Relaxed structures from a DFT study of one Y atom on free-standing monolayer 1H-WS2 with two S vacancies, one in each face and as close as they can be

They can include metastable forms and reference structures, such as a clean host or a free molecule. Learned potentials proposed many of the starting structures, and made any amorphous part.

A slab (S52W27Y, net moment 1 μB), relaxed in r2SCAN+rVV10:
80
Lattice="14.2655 8.2362 0 -14.2655 8.2362 0 0 0 17" pbc="T T F"
S 1.592 13.746 6.542
S -1.587 13.752 6.545
S -1.55 2.718 6.559
S 1.544 2.705 6.564
S -6.342 5.487 6.612
S -3.17 5.477 6.603
S -0.001 5.497 6.59
S 3.167 5.471 6.604
S 6.341 5.486 6.613
S -11.186 8.228 6.576
S -7.962 8.239 6.611
S -4.767 8.234 6.614
S -1.592 8.237 6.603
S 1.591 8.235 6.603
S 4.766 8.23 6.614
S 7.96 8.238 6.611
S 11.18 8.23 6.575
S -9.527 10.967 6.607
S -6.349 10.976 6.611
S -3.167 10.986 6.6
S -0.001 10.978 6.587
S 3.168 10.983 6.6
S 6.348 10.975 6.61
S 9.523 10.969 6.606
S -4.747 13.73 6.6
S 4.749 13.728 6.598
W -1.423 0.894 8.1
W 1.411 0.875 8.109
W -0.004 3.642 8.134
W -1.566 11.915 8.145
W 1.568 11.912 8.145
W 3.124 14.647 8.129
W -3.122 14.653 8.129
W 0.01 14.712 8.051
W -3.151 3.634 8.157
W 3.145 3.629 8.159
W -7.941 6.406 8.168
W -4.753 6.397 8.172
W -1.586 6.4 8.16
W 1.584 6.399 8.161
W 4.751 6.394 8.173
W 7.94 6.406 8.168
W -9.569 9.145 8.163
W -6.362 9.147 8.174
W 6.359 9.146 8.174
W 9.566 9.148 8.163
W -3.173 9.157 8.168
W 0 9.153 8.161
W 3.172 9.154 8.168
W -7.936 11.888 8.173
W -4.75 11.9 8.164
W 4.751 11.898 8.163
W 7.934 11.889 8.172
S -4.731 2.733 9.724
S -1.524 2.658 9.705
S 1.515 2.651 9.706
S 4.727 2.73 9.725
S -6.346 5.488 9.731
S -3.159 5.468 9.725
S -0.001 5.474 9.712
S 3.156 5.464 9.725
S 6.345 5.487 9.732
S -11.258 8.235 9.708
S -7.97 8.236 9.728
S -4.762 8.235 9.73
S -1.586 8.235 9.724
S 1.585 8.233 9.725
S 4.761 8.232 9.73
S 7.968 8.237 9.728
S 11.255 8.241 9.71
S -6.343 10.982 9.731
S -3.153 11.001 9.719
S 0 10.991 9.713
S 3.154 10.998 9.72
S 6.342 10.981 9.731
S -4.718 13.741 9.709
S 4.72 13.739 9.709
S -1.508 13.81 9.693
S 1.513 13.807 9.693
Y -0.035 16.282 10.458

A slab (S52W27Y, net moment 1 μB), relaxed in r2SCAN+rVV10:
80
Lattice="14.2655 8.2362 0 -14.2655 8.2362 0 0 0 17" pbc="T T F"
S -1.56 2.759 6.543
S 11.113 8.24 6.543
S 1.538 2.693 6.575
S -4.755 2.767 6.587
S 4.74 2.759 6.606
S -9.502 5.508 6.59
S -6.333 5.516 6.603
S -3.166 5.507 6.6
S 0.002 5.503 6.599
S 3.158 5.479 6.611
S 6.334 5.506 6.611
S 9.519 5.516 6.599
S -11.138 8.239 6.561
S 4.749 8.248 6.614
S -7.937 8.263 6.603
S -4.749 8.268 6.613
S -1.582 8.267 6.611
S 1.584 8.257 6.612
S 7.932 8.257 6.6
S -6.34 11.005 6.612
S -3.147 11.032 6.611
S -0.001 11.022 6.607
S 3.159 11.012 6.604
S 6.34 10.996 6.603
S -1.543 13.828 6.576
S 1.577 13.798 6.563
W -1.524 0.899 8.05
W -0.013 3.635 8.128
W -3.162 3.656 8.144
W -11.107 6.435 8.134
W 11.128 6.463 8.129
W -12.785 9.039 8.104
W 9.536 9.179 8.144
W 0.061 14.826 8.106
W 3.141 3.633 8.163
W -6.336 3.68 8.161
W 6.332 3.676 8.172
W -7.927 6.429 8.161
W -4.747 6.426 8.168
W -1.582 6.421 8.163
W 1.581 6.413 8.168
W 4.744 6.411 8.174
W 7.933 6.429 8.163
W -9.542 9.166 8.158
W -6.347 9.174 8.172
W -3.161 9.192 8.174
W 0.002 9.184 8.172
W 3.166 9.179 8.172
W 6.345 9.167 8.168
W -4.744 11.93 8.168
W 4.753 11.92 8.161
W -1.557 11.97 8.163
W 1.575 11.951 8.158
S 1.51 2.623 9.709
S -1.549 2.66 9.693
S 4.734 2.749 9.724
S -4.744 2.761 9.712
S -9.521 5.519 9.712
S -6.338 5.512 9.724
S -3.16 5.487 9.719
S -0.004 5.472 9.709
S 3.152 5.472 9.728
S 6.342 5.509 9.731
S 9.543 5.536 9.709
S -11.202 8.245 9.706
S -7.949 8.258 9.725
S -4.75 8.263 9.73
S -1.581 8.258 9.731
S 1.583 8.254 9.731
S 4.753 8.252 9.73
S 7.952 8.261 9.719
S 11.206 8.28 9.693
S -6.337 11.008 9.731
S -3.144 11.04 9.728
S 0.004 11.031 9.725
S 3.158 11.025 9.725
S 6.342 11.002 9.724
S 1.543 13.85 9.706
S -1.499 13.887 9.709
Y -0.16 0.126 10.457
